Relaxed surfaces of GeNiCo6 (Fm-3m)

Miller indices refer to the conventional cell with roughly a = 7.0 Å. A slab's termination, or an adsorbate's site, needn't be the most stable one. Unless it was free, the lattice is the bulk crystal's, which may come from another functional.

A (111) slab (18 Co, 3 Ge and 3 Ni atoms, net moment 33.6 μB), relaxed in r2SCAN with the first 8 atoms held:
24
Lattice="5.0084 0 0 -2.5042 4.3374 0 0 0 24.2433" pbc="T T F"
Co 0 1.446 11.099
Ni 2.504 1.446 11.099
Co -1.252 3.614 11.099
Co 1.252 3.614 11.099
Co 1.252 0.723 13.144
Co 3.756 0.723 13.144
Ge 0 2.892 13.144
Co 2.504 2.892 13.144
Co 1.291 0.746 7.051
Co 3.717 0.746 7.051
Co 2.504 2.846 7.051
Ni 0 2.892 7.078
Ge 0 0 9.046
Co 2.504 0.006 9.041
Co 1.257 2.166 9.041
Co 3.751 2.166 9.041
Ni 0 0 15.175
Co 2.504 0.033 15.216
Co 1.28 2.152 15.216
Co 3.728 2.152 15.216
Co 0 1.441 17.16
Co -1.256 3.617 17.16
Co 1.256 3.617 17.16
Ge 2.504 1.446 17.489

A (331) slab (42 Co, 7 Ge and 7 Ni atoms, net moment 79.2 μB), relaxed in r2SCAN with the first 24 atoms held:
56
Lattice="5.0084 0 0 2.5042 10.9154 0 0 0 26.2069" pbc="T T F"
Ge 0 0 11.072
Co 2.504 0 11.072
Co 1.252 5.458 11.072
Co 3.756 5.458 11.072
Co 1.252 2.011 11.885
Co 3.756 2.011 11.885
Ni 2.504 7.468 11.885
Co 5.008 7.468 11.885
Ge 2.504 4.021 12.697
Co 5.008 4.021 12.697
Co 3.756 9.479 12.697
Co 6.26 9.479 12.697
Ni 2.504 0.574 13.51
Co 5.008 0.574 13.51
Co 3.756 6.032 13.51
Co 6.26 6.032 13.51
Co 1.252 2.585 14.322
Co 3.756 2.585 14.322
Co 2.504 8.043 14.322
Ge 5.008 8.043 14.322
Co 2.504 4.596 15.135
Ni 5.008 4.596 15.135
Co 3.756 10.054 15.135
Co 6.26 10.054 15.135
Co 1.23 0.901 7.238
Co 3.778 0.901 7.238
Ge 2.504 3.032 7.581
Co 5.008 2.887 7.934
Co 1.252 4.886 8.699
Co 3.757 4.886 8.699
Co 2.504 10.381 8.681
Ni 5.008 10.375 8.697
Ge 5.008 6.972 9.236
Co 1.296 1.484 9.458
Co 3.712 1.484 9.458
Co 2.504 6.881 9.492
Co 2.504 3.45 10.222
Co 3.762 8.866 10.219
Co 6.254 8.866 10.219
Ni 5.008 3.458 10.287
Co 2.504 1.121 15.941
Ge 5.008 1.126 15.933
Co 3.76 6.626 15.997
Co 6.257 6.626 15.997
Co 1.296 3.193 16.721
Co 3.713 3.193 16.721
Ni 2.504 8.645 16.711
Co 5.008 8.668 16.769
Co 5.008 5.142 17.515
Co 3.804 10.592 17.501
Co 6.212 10.592 17.501
Ge 2.504 5.39 17.725
Ni 2.504 1.69 18.283
Co 5.008 1.714 18.276
Co 1.236 3.626 18.974
Co 3.773 3.626 18.974

A (110) slab (30 Co, 5 Ge and 5 Ni atoms, net moment 56.7 μB), relaxed in r2SCAN:
40
Lattice="5.0084 0 0 0 7.0829 0 0 0 26.5409" pbc="T T F"
Co 1.233 1.737 7.238
Co 3.775 1.737 7.238
Ge 2.504 3.734 8.017
Co 0 0.027 8.292
Ni 2.504 0.005 8.333
Co 0 3.501 8.324
Co 1.242 5.287 9.443
Co 3.766 5.287 9.443
Co 1.306 1.802 9.545
Co 3.702 1.802 9.545
Co 2.504 3.58 10.724
Ge 0 7.066 10.739
Ni 0 3.534 10.772
Co 2.504 7.032 10.777
Co 1.254 1.76 12.036
Co 3.754 1.76 12.036
Co 1.243 5.296 11.996
Co 3.766 5.296 11.996
Co 0 3.547 13.27
Ge 2.504 3.584 13.27
Co 0 7.004 13.27
Ni 2.504 7.041 13.27
Co 1.254 1.76 14.505
Co 3.754 1.76 14.505
Co 1.243 5.296 14.545
Co 3.766 5.296 14.545
Ni 0 3.534 15.769
Co 2.504 3.58 15.817
Co 2.504 7.032 15.764
Ge 0 7.066 15.802
Co 1.306 1.802 16.996
Co 3.702 1.802 16.996
Co 1.242 5.287 17.098
Co 3.766 5.287 17.098
Co 0 0.027 18.249
Ni 2.504 0.005 18.208
Co 0 3.501 18.217
Ge 2.504 3.734 18.524
Co 1.233 1.737 19.303
Co 3.775 1.737 19.303

A (211) slab (48 Co, 8 Ge and 8 Ni atoms, net moment 90.7 μB), relaxed in r2SCAN with the first 20 atoms held:
64
Lattice="5.0084 0 0 0 12.2679 0 0 0 25.5863" pbc="T T F"
Co 0 2.045 11.347
Ni 2.504 2.045 11.347
Co 0 8.179 11.347
Ge 2.504 8.179 11.347
Co 1.252 0 12.07
Co 3.756 0 12.07
Co 1.252 6.134 12.07
Co 3.756 6.134 12.07
Ge 0 4.089 12.793
Co 2.504 4.089 12.793
Ni 0 10.223 12.793
Co 2.504 10.223 12.793
Co 1.252 2.045 13.516
Co 3.756 2.045 13.516
Co 1.252 8.179 13.516
Co 3.756 8.179 13.516
Co 0 0 14.239
Ge 2.504 0 14.239
Co 0 6.134 14.239
Ni 2.504 6.134 14.239
Ni 0 1.936 7.139
Co 2.504 1.765 7.162
Co 1.215 6.21 7.848
Co 3.793 6.21 7.848
Co 1.235 12.223 7.835
Co 3.773 12.223 7.835
Ge 2.504 4.101 8.129
Co 0 4.131 8.436
Co 0 10.175 8.542
Ni 2.504 10.215 8.516
Co 1.222 8.188 9.112
Co 3.786 8.188 9.112
Co 1.273 2.111 9.169
Co 3.736 2.111 9.169
Co 2.504 0.002 9.916
Ni 0 6.146 9.931
Co 2.504 6.118 9.896
Ge 0 0.015 9.967
Co 1.279 4.1 10.565
Co 3.729 4.1 10.565
Co 1.254 10.217 10.611
Co 3.755 10.217 10.611
Co 1.277 4.099 14.995
Co 3.731 4.099 14.995
Co 1.24 10.244 14.988
Co 3.768 10.244 14.988
Ni 0 2.053 15.65
Ge 0 8.216 15.612
Co 2.504 2.114 15.651
Co 2.504 8.162 15.686
Co 1.219 0.012 16.409
Co 3.789 0.012 16.409
Co 1.242 6.138 16.465
Co 3.766 6.138 16.465
Co 0 4.101 17.067
Ni 2.504 10.232 17.119
Co 0 10.335 17.232
Ge 2.504 4.187 17.37
Co 1.241 2.062 17.739
Co 3.768 2.062 17.739
Co 1.234 8.247 17.694
Co 3.775 8.247 17.694
Co 2.504 0.095 18.412
Ge 0 0.109 18.708
